Relaxed structures: Im-3 IrAs3(110) on I-42m Cu2CdGeTe4(110)

1 cell of IrAs3(110) on 1 of Cu2CdGeTe4(110), with [1-1-1] along [1-11]; the film is strained by +2.5% and −0.6% in the plane and −0.2% along its normal. The learned potential PET-MAD placed the film on the substrate, for up to three pairs of terminations. DFT then relaxed up to 6 Å on each side of the interface, with the rest of the substrate held and the rest of the film rigid, and the same atoms of each slab alone.

The interface (48 As, 6 Cd, 12 Cu, 6 Ge, 16 Ir and 24 Te atoms), relaxed in r2SCAN+rVV10:
112
Lattice="7.3862 0 0 -2.2611 7.0316 0 0 0 64" pbc="T T F"
Te 6.554 1.074 7.137
Cu 4.335 0.611 7.939
Te 5.493 4.441 9.095
Ge 5.101 7.031 9.298
Te 2.536 0.737 9.562
Cd 3.1 3.441 9.975
Te 6.14 0.991 11.434
Cu 6.117 3.588 11.439
Te 1.21 4.488 11.723
Cu 1.556 7.014 11.654
Cd 0 0 13.754
Te 2.683 0.89 13.754
Ge 2.563 3.516 13.754
Te 5.099 4.205 13.754
Te 1.234 4.484 15.806
Cu 3.693 0 15.93
Cu -1.131 3.516 15.93
Te 6.058 0.968 16.054
Ge 0 0 18.105
Te 2.537 0.689 18.105
Cd 2.563 3.516 18.105
Te 5.245 4.406 18.105
Te 6.058 0.968 20.156
Cu 3.693 0 20.28
Cu -1.131 3.516 20.28
Te 1.234 4.484 20.404
Cd 0 0 22.456
Te 2.683 0.89 22.456
Ge 2.563 3.516 22.456
Te 5.099 4.205 22.456
Te 1.234 4.484 24.507
Cu 3.693 0 24.631
Cu -1.131 3.516 24.631
Te 6.058 0.968 24.755
Ge 0 0 26.806
Te 2.537 0.689 26.806
Cd 2.563 3.516 26.806
Te 5.245 4.406 26.806
Cu 1.644 6.804 28.742
Te 6.155 0.88 29.011
Cu 6.177 3.444 28.968
Te 1.165 4.36 29.086
Te 2.559 0.727 30.683
Te 4.892 4.432 30.967
Ge 2.475 3.365 31.191
Cd -0.027 0.166 31.949
Te 0.367 4.444 32.947
Ir 2.79 0.059 33.223
Cu 5.362 3.461 33.32
As 3.224 2.384 33.441
As 6.379 1.473 34.113
As 2.651 6.585 34.158
As 1.763 3.433 35.106
As 5.137 4.836 35.271
As -0.715 6.882 35.282
Ir 0.332 1.77 36.181
Ir 2.896 5.301 36.221
As -0.889 3.75 37.033
As 0.667 5.841 37.06
As 6.402 0.05 37.384
As 1.608 1.99 38.273
As 3.085 4.002 38.288
As 4.995 1.072 39.143
Ir 2.74 0.023 39.178
Ir 5.306 3.538 39.178
As -1.773 6.005 39.211
As 0.138 3.064 40.095
As 1.612 5.084 40.093
As 4.217 7.021 40.98
As 2.551 1.229 41.3
As 4.095 3.347 41.298
Ir 0.328 1.778 42.172
Ir 2.891 5.298 42.172
As 3.95 0.214 43.047
As 5.489 2.333 43.046
As 1.565 3.57 43.363
As 0.523 0.496 44.251
As 4.175 5.508 44.251
As 0.172 4.588 45.134
Ir 2.744 0.022 45.169
As 3.05 2.489 45.201
Ir 5.303 3.539 45.168
As 6.435 1.568 46.084
As 2.701 6.58 46.085
As 1.655 3.505 46.971
As 5.114 4.745 47.29
As -0.728 6.863 47.289
Ir 0.329 1.782 48.162
Ir 2.89 5.294 48.163
As -0.874 3.729 49.037
As 0.666 5.848 49.036
As 6.388 0.054 49.353
As 1.613 1.992 50.241
As 3.085 4.011 50.242
As 4.995 1.072 51.124
Ir 2.74 0.023 51.158
Ir 5.306 3.538 51.159
As -1.773 6.005 51.192
As 1.598 5.08 52.042
As 0.139 3.054 52.057
As 4.199 7.024 52.945
As 2.604 1.229 53.297
As 4.081 3.342 53.278
Ir 0.36 1.747 54.129
Ir 2.846 5.31 54.111
As 5.511 2.238 55.008
As 3.912 0.241 55.128
As 1.271 3.775 55.18
As 0.784 0.217 56.087
As 4.28 5.525 56.052
As -0.085 4.939 56.766
Ir 5.353 3.657 56.876

The strained slab of Im-3 IrAs3(110) alone (48 As and 16 Ir atoms), relaxed in r2SCAN+rVV10:
64
Lattice="7.3862 0 0 -2.2611 7.0316 0 0 0 38.4" pbc="T T F"
Ir 0.615 6.964 7.462
As 3.524 2.139 7.627
As 2.757 6.432 8.137
As 6.099 1.588 8.272
As 5.188 4.681 9.198
As 2.122 3.113 9.348
As -0.782 6.809 9.313
Ir 0.313 1.781 10.202
Ir 2.962 5.194 10.237
As -0.862 3.758 11.053
As 0.711 5.822 11.057
As 6.408 0.012 11.397
As 1.625 1.966 12.316
As 3.11 3.977 12.348
Ir 2.764 0.002 13.204
As 5.019 1.052 13.169
Ir 5.33 3.517 13.204
As -1.75 5.984 13.237
As 0.162 3.043 14.12
As 1.635 5.063 14.119
As 4.241 7 15.006
As 2.575 1.208 15.325
As 4.119 3.326 15.324
Ir 0.351 1.758 16.198
Ir 2.915 5.277 16.198
As 3.973 0.193 17.072
As 5.513 2.312 17.072
As 1.589 3.549 17.389
As 0.546 0.475 18.277
As 4.199 5.487 18.277
Ir 2.767 0.001 19.194
As 3.074 2.468 19.227
Ir 5.327 3.518 19.194
As 0.195 4.567 19.159
As 6.459 1.547 20.109
As 2.724 6.559 20.111
As 1.679 3.484 20.996
As 5.137 4.724 21.316
As -0.705 6.842 21.314
Ir 0.352 1.761 22.188
Ir 2.914 5.273 22.188
As -0.85 3.709 23.062
As 0.689 5.828 23.062
As 6.412 0.033 23.379
As 1.636 1.971 24.267
As 3.109 3.991 24.267
As 5.019 1.052 25.149
Ir 2.764 0.002 25.184
Ir 5.33 3.517 25.184
As -1.75 5.984 25.217
As 0.163 3.033 26.083
As 1.621 5.059 26.068
As 4.223 7.003 26.97
As 2.628 1.208 27.322
As 4.104 3.321 27.303
Ir 2.87 5.289 28.137
Ir 0.384 1.726 28.154
As 5.535 2.217 29.034
As 3.935 0.22 29.154
As 1.295 3.754 29.206
As 0.807 0.196 30.113
As 4.304 5.504 30.077
As -0.061 4.918 30.791
Ir 5.376 3.636 30.902

The interface (48 As, 6 Cd, 12 Cu, 6 Ge, 16 Ir and 24 Te atoms), relaxed in r2SCAN+rVV10:
112
Lattice="7.3862 0 0 -2.2611 7.0316 0 0 0 64" pbc="T T F"
Te 6.554 1.074 7.041
Cu 4.335 0.611 7.843
Te 5.493 4.441 8.998
Ge 5.101 7.031 9.201
Te 2.536 0.737 9.465
Cd 3.1 3.441 9.879
Te 6.14 0.991 11.338
Cu 6.117 3.588 11.343
Te 1.21 4.488 11.627
Cu 1.556 7.014 11.557
Cd 0 0 13.658
Te 2.683 0.89 13.658
Ge 2.563 3.516 13.658
Te 5.099 4.205 13.658
Te 1.234 4.484 15.709
Cu 3.693 0 15.833
Cu -1.131 3.516 15.833
Te 6.058 0.968 15.957
Ge 0 0 18.009
Te 2.537 0.689 18.009
Cd 2.563 3.516 18.009
Te 5.245 4.406 18.009
Te 6.058 0.968 20.06
Cu 3.693 0 20.184
Cu -1.131 3.516 20.184
Te 1.234 4.484 20.308
Cd 0 0 22.359
Te 2.683 0.89 22.359
Ge 2.563 3.516 22.359
Te 5.099 4.205 22.359
Te 1.234 4.484 24.41
Cu 3.693 0 24.535
Cu -1.131 3.516 24.535
Te 6.058 0.968 24.659
Ge 0 0 26.71
Te 2.537 0.689 26.71
Cd 2.563 3.516 26.71
Te 5.245 4.406 26.71
Te 6.098 0.953 28.842
Cu 1.495 6.998 28.825
Cu 6.208 3.508 28.899
Te 1.193 4.478 28.9
Ge 2.55 3.593 30.929
Te 2.761 0.931 30.971
Te 5.09 4.317 31.047
Cd -0.058 0.254 31.403
Te 0.949 4.38 32.822
Ir 0.692 7.022 33.441
Cu 5.447 3.656 33.522
As 0.656 0.656 34.031
As 4.185 5.618 34.191
As 4.199 1.766 34.47
As -0.707 3.895 35.522
As 0.802 5.88 35.534
As 2.745 2.896 36.224
Ir 0.461 1.88 36.302
As 5.614 0.797 36.374
Ir 3.052 5.376 36.364
As 5.224 4.95 37.309
As -0.697 6.969 37.28
As 4.198 1.832 38.127
As 0.283 3.062 38.45
As 1.815 5.172 38.47
Ir 2.883 0.098 39.34
Ir 5.445 3.61 39.34
As 1.68 2.045 40.214
As 3.22 4.164 40.214
As -0.705 5.402 40.531
As 4.167 0.308 41.419
As 5.639 2.327 41.419
Ir 0.474 1.853 42.336
Ir 3.034 5.37 42.336
As 5.289 6.42 42.301
As 0.781 4.32 42.369
As 2.692 1.379 43.253
As 4.166 3.399 43.251
As -0.615 5.337 44.138
As 6.649 1.663 44.456
As 2.844 6.577 44.458
Ir 2.882 0.094 45.331
Ir 5.445 3.614 45.33
As 0.657 0.648 46.204
As 4.243 5.561 46.205
As 4.119 1.886 46.521
As -0.657 3.823 47.409
As 0.816 5.843 47.409
Ir 0.471 1.854 48.326
As 2.726 2.904 48.292
Ir 3.036 5.369 48.327
As 5.605 0.804 48.359
As 5.255 4.895 49.243
As -0.658 6.915 49.242
As 4.209 1.821 50.129
As 0.281 3.061 50.448
As 1.826 5.179 50.447
Ir 2.883 0.098 51.32
Ir 5.445 3.61 51.321
As 1.687 2.046 52.211
As 3.213 4.163 52.203
As -0.705 5.404 52.531
As 4.221 0.305 53.314
As 5.705 2.311 53.37
Ir 2.981 5.413 54.332
As 5.237 6.411 54.277
Ir 0.486 1.82 54.356
As 0.728 4.336 54.411
As 4.134 3.389 55.099
As 2.858 1.27 55.155
As -0.759 5.379 56.146
As 2.523 6.871 56.399
As 6.587 1.553 56.477
Ir 5.449 3.529 56.978

The strained slab of Im-3 IrAs3(110) alone (48 As and 16 Ir atoms), relaxed in r2SCAN+rVV10:
64
Lattice="7.3862 0 0 -2.2611 7.0316 0 0 0 38.4" pbc="T T F"
Ir 2.881 0.099 7.502
As 0.666 0.641 7.986
As 4.667 5.337 8.135
As 4.282 1.75 8.377
As -0.757 3.981 9.351
As 0.885 5.839 9.373
Ir 0.502 1.888 10.15
As 2.821 2.883 10.09
As 5.682 0.775 10.243
Ir 3.159 5.346 10.176
As -0.616 7.01 11.135
As 5.309 4.968 11.2
As 4.274 1.837 11.998
As 0.345 3.092 12.309
As 1.88 5.195 12.315
Ir 2.941 0.123 13.206
Ir 5.502 3.635 13.206
As 1.738 2.071 14.08
As 3.278 4.19 14.08
As -0.647 5.427 14.397
As 4.225 0.333 15.285
As 5.697 2.353 15.285
Ir 0.532 1.879 16.202
As 0.839 4.346 16.235
Ir 3.091 5.396 16.202
As -2.04 6.445 16.167
As 2.75 1.405 17.119
As 4.223 3.425 17.117
As -0.557 5.362 18.004
As 6.707 1.688 18.322
As 2.902 6.602 18.324
Ir 2.94 0.12 19.196
Ir 5.503 3.639 19.196
As 0.715 0.674 20.07
As 4.3 5.586 20.07
As 4.177 1.911 20.387
As -0.599 3.849 21.275
As 0.873 5.869 21.275
As 5.662 0.83 22.225
Ir 0.529 1.88 22.192
As 2.784 2.929 22.157
Ir 3.094 5.395 22.192
As 5.312 4.921 23.109
As -0.6 6.941 23.108
As 4.267 1.846 23.994
As 0.339 3.086 24.314
As 1.883 5.204 24.312
Ir 2.941 0.123 25.186
Ir 5.502 3.635 25.187
As 1.745 2.071 26.076
As 3.271 4.188 26.069
As -0.647 5.429 26.397
As 4.279 0.331 27.18
As 5.763 2.337 27.235
As 5.295 6.437 28.143
Ir 0.544 1.846 28.222
Ir 3.039 5.438 28.198
As 0.786 4.362 28.277
As 2.916 1.296 29.021
As 4.192 3.415 28.965
As -0.701 5.404 30.012
As 6.644 1.579 30.343
As 2.581 6.896 30.265
Ir 5.507 3.555 30.844
